Relaxed structures from a DFT study of Rh vacancy in Rh2Si (Pnma)

They can include metastable forms and reference structures, such as a clean host or a free molecule. Learned potentials proposed many of the starting structures, and made any amorphous part.

A periodic cell (Rh63Si32), relaxed in r2SCAN:
95
Lattice="-10.9202 0 0 -5.4601 -7.8453 -7.3621 5.4601 -7.8453 7.3621" pbc="T T T"
Rh -13.508 -8.826 -5.922
Rh -8.049 -8.826 -5.92
Rh -10.777 -8.826 -5.127
Rh -5.326 -8.826 -5.116
Si -12.143 -10.788 -4.467
Si -12.143 -6.865 -4.467
Si -6.674 -10.79 -4.449
Si -6.674 -6.863 -4.449
Rh -9.046 -10.782 -4.195
Rh -3.598 -10.786 -4.201
Rh -9.046 -6.87 -4.195
Rh -3.597 -6.866 -4.201
Rh -12.782 -8.826 -3.169
Rh -12.785 -4.9 -3.166
Rh -7.331 -4.904 -3.153
Rh -7.312 -8.826 -3.148
Si -9.693 -8.826 -2.896
Si -4.239 -8.826 -2.888
Si -9.703 -4.893 -2.91
Si -4.241 -4.905 -2.903
Rh -11.073 -2.918 -2.258
Rh -5.611 -2.938 -2.251
Rh -11.055 -10.793 -2.246
Rh -5.593 -10.786 -2.224
Rh -11.055 -6.86 -2.246
Rh -5.593 -6.867 -2.224
Rh -8.34 -2.932 -1.455
Rh -2.863 -2.933 -1.452
Rh -8.316 -10.772 -1.42
Rh -2.861 -10.789 -1.449
Rh -8.316 -6.88 -1.42
Rh -2.861 -6.864 -1.449
Si -1.504 -12.754 -0.78
Si -6.967 -12.73 -0.769
Si -1.504 -8.826 -0.789
Si -6.967 -4.922 -0.769
Si -1.504 -4.899 -0.78
Si -6.969 -0.981 -0.792
Si -1.512 -0.981 -0.797
Si -6.94 -8.826 -0.747
Rh -10.048 -12.754 -0.524
Rh -4.587 -12.755 -0.519
Rh -10.06 -8.826 -0.516
Rh -4.571 -8.826 -0.508
Rh -10.048 -4.898 -0.524
Rh -4.587 -4.897 -0.519
Rh -10.064 -0.981 -0.499
Rh -4.593 -0.981 -0.522
Rh -6.334 -14.707 0.506
Rh -0.876 -14.708 0.523
Rh -0.86 -10.796 0.513
Rh -0.86 -6.857 0.513
Rh -6.334 -2.945 0.506
Rh -0.876 -2.944 0.523
Rh -6.285 -10.792 0.551
Rh -6.286 -6.861 0.551
Si -9.414 -14.707 0.776
Si -3.953 -14.712 0.783
Si -9.411 -10.785 0.784
Si -3.923 -10.778 0.761
Si -9.411 -6.868 0.784
Si -3.924 -6.875 0.762
Si -9.413 -2.945 0.776
Si -3.953 -2.94 0.783
Rh -8.049 -12.742 1.445
Rh -2.575 -8.826 1.418
Rh -8.049 -4.911 1.446
Rh -2.595 -12.734 1.452
Rh -8.032 -8.826 1.453
Rh -2.595 -4.918 1.451
Rh -5.317 -12.761 2.24
Rh 0.134 -12.743 2.244
Rh 0.135 -8.826 2.247
Rh -5.318 -4.891 2.24
Rh 0.134 -4.909 2.244
Si -6.677 -10.784 2.89
Si -1.269 -10.786 2.888
Si -6.678 -6.868 2.89
Si -1.269 -6.867 2.888
Rh -3.658 -10.743 3.144
Rh -3.656 -6.91 3.144
Rh 1.863 -10.786 3.167
Rh 1.863 -6.866 3.167
Rh -7.315 -8.826 4.128
Rh -1.882 -8.826 4.18
Rh -7.325 -4.907 4.196
Rh -1.871 -4.902 4.209
Si -4.254 -8.826 4.481
Si 1.225 -8.826 4.459
Si -4.242 -4.914 4.452
Si 1.219 -4.902 4.458
Rh -5.612 -6.889 5.104
Rh -0.151 -6.87 5.111
Rh -2.88 -6.875 5.907
Rh 2.597 -6.875 5.91

A periodic cell (Rh63Si32), relaxed in r2SCAN:
95
Lattice="-10.9202 0 0 -5.4601 -7.8453 -7.3621 5.4601 -7.8453 7.3621" pbc="T T T"
Rh -13.511 -8.827 -5.926
Rh -8.051 -8.825 -5.923
Rh -10.778 -8.813 -5.126
Rh -5.316 -8.835 -5.127
Si -12.127 -10.788 -4.462
Si -6.689 -10.788 -4.482
Si -6.67 -6.875 -4.457
Si -12.128 -6.843 -4.46
Rh -9.064 -10.788 -4.204
Rh -3.581 -10.788 -4.203
Rh -3.594 -6.875 -4.205
Rh -9.045 -6.834 -4.208
Rh -12.77 -8.824 -3.16
Rh -7.332 -8.83 -3.167
Rh -12.814 -4.913 -3.157
Rh -7.289 -4.888 -3.173
Si -9.704 -8.815 -2.91
Si -4.226 -8.835 -2.892
Si -4.261 -4.912 -2.906
Si -9.621 -4.83 -2.92
Rh -10.999 -2.942 -2.361
Rh -11.051 -10.788 -2.234
Rh -5.593 -10.788 -2.248
Rh -5.582 -6.897 -2.236
Rh -11.045 -6.849 -2.249
Rh -5.614 -2.942 -2.227
Rh -8.323 -6.853 -1.452
Rh -8.359 -2.942 -1.5
Rh -8.322 -10.788 -1.437
Rh -2.859 -10.788 -1.437
Rh -2.868 -6.877 -1.436
Rh -2.88 -2.942 -1.444
Si -6.965 -12.751 -0.78
Si -1.518 -12.749 -0.757
Si -6.965 -8.824 -0.78
Si -1.519 -8.827 -0.757
Si -6.974 -4.908 -0.774
Si -1.513 -4.907 -0.785
Si -6.974 -0.977 -0.774
Si -1.513 -0.978 -0.785
Rh -10.049 -12.757 -0.52
Rh -4.579 -12.737 -0.492
Rh -10.049 -8.818 -0.52
Rh -4.579 -8.838 -0.491
Rh -10.059 -4.894 -0.537
Rh -4.597 -4.915 -0.519
Rh -10.059 -0.991 -0.537
Rh -4.597 -0.97 -0.519
Rh -6.327 -14.703 0.525
Rh -0.869 -14.705 0.519
Rh -6.32 -10.788 0.518
Rh -0.858 -10.788 0.52
Rh -6.327 -6.872 0.525
Rh -0.869 -6.87 0.519
Rh -6.328 -2.942 0.506
Rh -0.866 -2.942 0.492
Si -9.416 -14.718 0.773
Si -3.949 -14.691 0.786
Si -9.408 -10.788 0.775
Si -3.958 -10.788 0.835
Si -9.416 -6.857 0.773
Si -3.949 -6.884 0.786
Si -9.402 -2.942 0.76
Si -3.952 -2.942 0.771
Rh -8.051 -4.904 1.436
Rh -2.591 -4.905 1.439
Rh -8.051 -12.742 1.452
Rh -2.616 -12.654 1.498
Rh -2.617 -8.922 1.498
Rh -8.05 -8.834 1.452
Rh 0.128 -12.756 2.237
Rh 0.128 -8.819 2.237
Rh -5.317 -4.917 2.236
Rh 0.145 -4.895 2.235
Rh -5.293 -12.664 2.308
Rh -5.293 -8.912 2.309
Si -6.755 -10.788 2.887
Si -1.329 -10.788 2.888
Si -6.668 -6.887 2.902
Si -1.21 -6.855 2.905
Rh 1.823 -10.788 3.169
Rh -3.584 -6.895 3.154
Rh 1.865 -6.855 3.157
Rh -7.354 -8.817 4.205
Rh -1.828 -8.842 4.189
Rh -7.31 -4.907 4.202
Rh -1.873 -4.9 4.196
Si -4.161 -8.9 4.443
Si 1.198 -8.818 4.456
Si -4.244 -4.915 4.452
Si 1.234 -4.896 4.47
Rh -5.585 -6.882 5.112
Rh -0.122 -6.833 5.126
Rh -2.863 -6.878 5.91
Rh 2.592 -6.853 5.926
